Relaxed structures: P-6m2 WN(10-12) on P6/mmm YSi2(10-10)

2 cells of WN(10-12) on 2 of YSi2(10-10), with [10-1-1] along [1-213]; the film is strained by +0.9% and −1.4% in the plane and +0.4% along its normal. The learned potential PET-MAD placed the film on the substrate, for up to three pairs of terminations. DFT then relaxed up to 6 Å on each side of the interface, with the rest of the substrate held and the rest of the film rigid, and the same atoms of each slab alone.

The interface (20 N, 16 Si, 20 W and 8 Y atoms), relaxed in r2SCAN+rVV10:
64
Lattice="3.9753 4.0667 0 -3.9753 4.0667 0 0 0 40.32" pbc="T T F"
Si -1.988 4.065 7.155
Si 1.987 4.065 7.155
Y 0.001 2.034 8.24
Y 0.001 6.101 8.24
Si -1.986 4.065 9.433
Si 1.989 4.065 9.433
Si -1.987 6.097 10.634
Si 1.989 6.097 10.634
Y -0.001 4.066 11.835
Y 3.974 4.066 11.835
Si -1.988 2.033 12.95
Si 1.988 2.033 12.95
Si -1.988 4.067 14.124
Si 1.988 4.067 14.124
Y 0.011 6.116 15.235
Y 0.001 2.038 15.258
Si 1.996 4.027 16.429
Si -1.951 4.124 16.447
Si 1.975 6.106 17.485
Si 1.948 2.045 17.681
Y 3.967 4.07 18.702
Y 0.04 4.161 18.773
Si -1.861 2.164 19.796
Si 1.982 2.072 20.06
W 2.085 4.229 21.423
W 0.141 6.211 21.43
N 0.15 0.165 22.282
N -1.826 2.204 22.338
W 1.606 1.657 22.532
W -0.377 3.69 22.592
N 1.591 3.645 23.437
N -0.416 5.697 23.445
W -0.871 1.137 23.864
W -2.877 3.192 23.861
N 1.097 1.129 24.731
N -0.891 3.159 24.707
W 2.559 2.638 25.087
W 0.583 4.676 25.08
N 2.565 4.667 25.901
N 0.578 6.698 25.898
W 0.096 2.171 26.365
W -1.89 4.2 26.362
N 2.085 2.167 27.176
N 0.097 4.201 27.176
W 3.575 3.698 27.593
W 1.588 5.731 27.593
N -0.392 1.674 28.417
N -2.379 3.708 28.417
W 1.113 3.225 28.834
W -0.875 5.259 28.834
N 3.099 3.223 29.703
N 1.111 5.256 29.703
W 0.591 0.659 30.042
W -1.396 2.692 30.042
N 0.602 2.697 30.817
N -1.386 4.73 30.817
W 2.122 4.27 31.387
W 0.134 6.303 31.387
N 0.125 0.174 32.015
N -1.862 2.208 32.015
W 1.568 1.682 32.445
W -0.419 3.715 32.445
N 1.376 3.495 33.177
N -0.611 5.528 33.177

The strained slab of P-6m2 WN(10-12) alone (20 N and 20 W atoms), relaxed in r2SCAN+rVV10:
40
Lattice="3.9753 4.0667 0 -3.9753 4.0667 0 0 0 25.6" pbc="T T F"
W 2.025 4.197 6.984
W 0.037 6.231 6.984
N 0.151 0.192 7.647
N -1.837 2.225 7.647
W 1.583 1.633 8.027
W -0.404 3.666 8.027
N 1.542 3.611 8.857
N -0.446 5.644 8.857
W -0.904 1.158 9.263
W -2.892 3.191 9.263
N 1.079 1.132 10.147
N -0.909 3.165 10.147
W 2.56 2.654 10.525
W 0.572 4.687 10.525
N 2.564 4.688 11.312
N 0.577 6.722 11.312
W 0.084 2.177 11.801
W -1.904 4.21 11.801
N 2.078 2.187 12.614
N 0.09 4.221 12.614
W 3.568 3.718 13.031
W 1.58 5.751 13.031
N -0.399 1.694 13.854
N -2.386 3.728 13.854
W 1.105 3.246 14.271
W -0.882 5.279 14.271
N 3.091 3.243 15.141
N 1.104 5.276 15.141
W 0.584 0.679 15.479
W -1.404 2.712 15.479
N 0.595 2.717 16.254
N -1.393 4.75 16.254
W 2.115 4.29 16.824
W 0.127 6.323 16.824
N 0.118 0.194 17.453
N -1.869 2.228 17.453
W 1.561 1.702 17.882
W -0.426 3.735 17.882
N 1.369 3.515 18.614
N -0.619 5.548 18.614
